Relaxed structures: Fm-3m Co2MnGe(111) on P63/mmc Dy(0001)

3 cells of Co2MnGe(111) on 4 of Dy(0001), with [11-2] along [11-20]; the film is strained by +4.3% and +4.3% in the plane and −4.7% along its normal. The learned potential PET-MAD placed the film on the substrate, for up to three pairs of terminations. DFT then relaxed up to 6 Å on each side of the interface, with the rest of the substrate held and the rest of the film rigid, and the same atoms of each slab alone.

The interface (24 Co, 20 Dy, 12 Ge and 12 Mn atoms), relaxed in r2SCAN+rVV10:
68
Lattice="7.2398 0 0 -3.6199 6.2698 0 0 0 38.4" pbc="T T F"
Dy 1.81 1.032 6.758
Dy 5.43 1.032 6.758
Dy 0 4.167 6.758
Dy 3.62 4.167 6.758
Dy 0.001 2.087 9.501
Dy 3.62 2.087 9.501
Dy -1.809 5.222 9.501
Dy 1.811 5.222 9.501
Dy 1.81 1.045 12.361
Dy 5.43 1.045 12.361
Dy 0 4.18 12.361
Dy 3.62 4.18 12.361
Dy 1.803 5.298 15.146
Dy 0.063 2.065 15.153
Dy 3.621 2.094 15.189
Dy -1.867 5.188 15.152
Dy -0.003 4.197 17.848
Dy 2.056 0.64 18.314
Dy 5.67 1.493 18.315
Dy 3.127 4.202 18.309
Co 1.08 2.292 19.816
Co -2.204 4.212 19.815
Co 1.102 6.095 19.815
Mn -0.006 0.022 20.518
Mn 3.612 2.113 20.507
Mn -0.01 4.201 20.748
Co 2.381 0.066 21.223
Co 5.999 2.068 21.221
Co 2.455 4.202 21.22
Ge 4.822 0.034 22.184
Ge 1.205 2.099 22.184
Ge 4.802 4.199 22.184
Co -0.01 0.02 22.96
Co 3.609 2.11 22.956
Co -0.011 4.2 23.049
Mn 2.397 0.031 23.734
Mn 6.017 2.1 23.734
Mn 2.414 4.2 23.733
Co 4.815 0.019 24.545
Co 1.196 2.113 24.545
Co -2.422 4.201 24.545
Ge 7.227 0.018 25.398
Ge 3.607 2.108 25.398
Ge -0.012 4.197 25.398
Co 2.401 0.018 26.178
Co 6.021 2.108 26.178
Co 2.401 4.197 26.178
Mn 4.814 0.018 26.958
Mn 1.194 2.108 26.958
Mn 4.814 4.197 26.958
Co 7.227 0.018 27.738
Co 3.607 2.108 27.738
Co -0.012 4.197 27.738
Ge 2.401 0.018 28.518
Ge 6.021 2.108 28.518
Ge 2.401 4.197 28.518
Co 4.814 0.018 29.297
Co 1.194 2.108 29.297
Co 4.814 4.197 29.297
Mn 7.227 0.018 30.077
Mn 3.607 2.108 30.077
Mn -0.012 4.197 30.077
Co 2.401 0.018 30.857
Co 6.021 2.108 30.857
Co 2.401 4.197 30.857
Ge 4.814 0.018 31.637
Ge 1.194 2.108 31.637
Ge 4.814 4.197 31.637

The strained slab of Fm-3m Co2MnGe(111) alone (24 Co, 12 Ge and 12 Mn atoms), relaxed in r2SCAN+rVV10:
48
Lattice="7.2398 0 0 -3.6199 6.2698 0 0 0 25.6" pbc="T T F"
Co 4.816 0.033 6.899
Co 1.197 2.123 6.899
Co -2.423 4.213 6.899
Mn -0.01 0.034 7.619
Mn 3.61 2.124 7.619
Mn -0.01 4.214 7.619
Co 2.403 0.034 8.229
Co -1.216 2.124 8.229
Co 2.403 4.214 8.229
Ge 4.816 0.033 9.21
Ge 1.197 2.123 9.21
Ge -2.423 4.213 9.21
Co -0.011 0.032 10.013
Co 3.609 2.122 10.013
Co -0.011 4.212 10.013
Mn 2.403 0.033 10.74
Mn -1.217 2.123 10.74
Mn 2.403 4.212 10.74
Co 4.816 0.033 11.565
Co 1.196 2.123 11.565
Co -2.423 4.213 11.565
Ge -0.012 0.029 12.41
Ge 3.607 2.119 12.41
Ge -0.012 4.209 12.41
Co 2.401 0.029 13.19
Co -1.219 2.119 13.19
Co 2.401 4.209 13.19
Mn 4.814 0.029 13.97
Mn 1.194 2.119 13.97
Mn -2.426 4.209 13.97
Co -0.012 0.029 14.75
Co 3.607 2.119 14.75
Co -0.012 4.209 14.75
Ge 2.401 0.029 15.53
Ge -1.219 2.119 15.53
Ge 2.401 4.209 15.53
Co 4.814 0.029 16.309
Co 1.194 2.119 16.309
Co -2.426 4.209 16.309
Mn -0.012 0.029 17.089
Mn 3.607 2.119 17.089
Mn -0.012 4.209 17.089
Co 2.401 0.029 17.869
Co -1.219 2.119 17.869
Co 2.401 4.209 17.869
Ge 4.814 0.029 18.649
Ge 1.194 2.119 18.649
Ge -2.426 4.209 18.649

The strained slab of Fm-3m Co2MnGe(111) alone (24 Co, 12 Ge and 12 Mn atoms), relaxed in r2SCAN+rVV10:
48
Lattice="7.2398 0 0 -3.6199 6.2698 0 0 0 25.6" pbc="T T F"
Ge 0.606 0.971 6.886
Ge 4.226 3.061 6.886
Ge 0.606 5.151 6.886
Co 3.02 0.972 7.554
Co -0.6 3.062 7.554
Co 3.02 5.152 7.554
Mn 5.433 0.972 8.301
Mn 1.813 3.062 8.301
Mn -1.807 5.152 8.301
Co 0.606 0.972 9.228
Co 4.226 3.062 9.228
Co 0.606 5.152 9.228
Ge 3.019 0.971 9.982
Ge -0.601 3.061 9.982
Ge 3.019 5.151 9.982
Co 5.432 0.971 10.784
Co 1.812 3.061 10.784
Co -1.807 5.151 10.784
Mn 0.606 0.971 11.599
Mn 4.226 3.061 11.599
Mn 0.606 5.151 11.599
Co 3.019 0.97 12.41
Co -0.601 3.06 12.41
Co 3.019 5.15 12.41
Ge 5.432 0.97 13.19
Ge 1.812 3.06 13.19
Ge -1.808 5.15 13.19
Co 0.605 0.97 13.97
Co 4.225 3.06 13.97
Co 0.605 5.15 13.97
Mn 3.019 0.97 14.75
Mn -0.601 3.06 14.75
Mn 3.019 5.15 14.75
Co 5.432 0.97 15.53
Co 1.812 3.06 15.53
Co -1.808 5.15 15.53
Ge 0.605 0.97 16.309
Ge 4.225 3.06 16.309
Ge 0.605 5.15 16.309
Co 3.019 0.97 17.089
Co -0.601 3.06 17.089
Co 3.019 5.15 17.089
Mn 5.432 0.97 17.869
Mn 1.812 3.06 17.869
Mn -1.808 5.15 17.869
Co 0.605 0.97 18.649
Co 4.225 3.06 18.649
Co 0.605 5.15 18.649
